Relaxed point defects in Sr2N (R-3m)

Each is one defect in a periodic cell, named by the atoms that it adds and removes. Nearby atoms may have rearranged, and its site needn't be the most stable one. Unless it was free, the lattice is the bulk crystal's, which may come from another functional.

One Sr vacancy (N16Sr31), relaxed in r2SCAN+rVV10:
47
Lattice="7.6357 -4.4085 -6.9648 0 8.8169 -6.9648 7.6357 4.4085 6.9648" pbc="T T T"
N 7.636 4.408 -13.909
Sr 7.636 -2.197 -8.331
Sr 5.814 1.144 -8.279
Sr 9.458 1.144 -8.279
Sr 3.898 4.463 -8.279
Sr 11.374 4.463 -8.279
Sr 5.72 7.618 -8.279
Sr 9.552 7.618 -8.279
Sr 1.915 7.711 -8.331
Sr 13.357 7.711 -8.331
N 7.636 1.937 -6.749
N 5.495 5.644 -6.749
N 9.776 5.644 -6.749
Sr 5.814 3.357 -5.713
Sr 9.457 3.357 -5.713
Sr 7.636 6.512 -5.713
Sr 7.636 -0.102 -5.522
Sr 3.73 6.664 -5.522
Sr 11.542 6.664 -5.522
Sr 3.819 2.205 -1.391
Sr 7.636 2.185 -1.386
Sr 11.452 2.205 -1.391
Sr 5.71 5.52 -1.386
Sr 9.562 5.52 -1.386
Sr 7.636 8.815 -1.391
N 3.794 0.035 -0.022
N 7.636 -0.013 -0.034
N 11.477 0.035 -0.022
N 1.927 3.268 -0.022
N 5.731 3.309 -0.03
N 9.54 3.309 -0.03
N 13.344 3.268 -0.022
N 3.807 6.619 -0.034
N 7.636 6.608 -0.03
N 11.464 6.619 -0.034
N 5.769 9.922 -0.022
N 9.503 9.922 -0.022
Sr 1.928 1.113 1.331
Sr 5.727 1.08 1.321
Sr 9.545 1.08 1.321
Sr 13.343 1.113 1.331
Sr 3.799 4.419 1.321
Sr 7.636 4.408 1.321
Sr 11.473 4.419 1.321
Sr 5.708 7.726 1.321
Sr 9.564 7.726 1.321
Sr 7.636 10.999 1.331

One N vacancy (N15Sr32), relaxed in r2SCAN+rVV10:
47
Lattice="7.6357 -4.4085 -6.9648 0 8.8169 -6.9648 7.6357 4.4085 6.9648" pbc="T T T"
Sr 7.636 -2.021 -8.411
Sr 2.068 7.623 -8.411
Sr 13.204 7.623 -8.411
Sr 5.717 1.124 -8.329
Sr 9.554 1.124 -8.329
Sr 3.832 4.389 -8.329
Sr 7.636 4.408 -8.339
Sr 11.44 4.389 -8.329
Sr 5.75 7.712 -8.329
Sr 9.521 7.712 -8.329
N 5.739 -1.123 -6.965
N 3.818 2.204 -6.965
N 7.636 2.201 -6.963
N 1.897 5.531 -6.965
N 5.724 5.512 -6.963
N 9.548 5.512 -6.963
Sr 7.636 0.006 -5.575
Sr 5.733 3.31 -5.587
Sr 9.539 3.31 -5.587
Sr 3.823 6.61 -5.575
Sr 7.636 6.606 -5.587
Sr 11.449 6.61 -5.575
Sr 3.823 2.207 -1.39
Sr 7.636 2.211 -1.378
Sr 11.449 2.207 -1.39
Sr 5.733 5.507 -1.378
Sr 9.539 5.507 -1.378
Sr 7.636 8.811 -1.39
N 3.794 0 0
N 7.636 0 0
N 11.477 0 0
N 1.897 3.286 0
N 5.724 3.305 -0.002
N 9.548 3.305 -0.002
N 3.818 6.613 0
N 7.636 6.616 -0.002
N 5.739 9.94 0
Sr 5.75 1.105 1.364
Sr 9.521 1.105 1.364
Sr 2.068 1.194 1.446
Sr 13.204 1.194 1.446
Sr 3.832 4.428 1.364
Sr 7.636 4.408 1.374
Sr 11.44 4.428 1.364
Sr 5.717 7.693 1.364
Sr 9.554 7.693 1.364
Sr 7.636 10.838 1.446
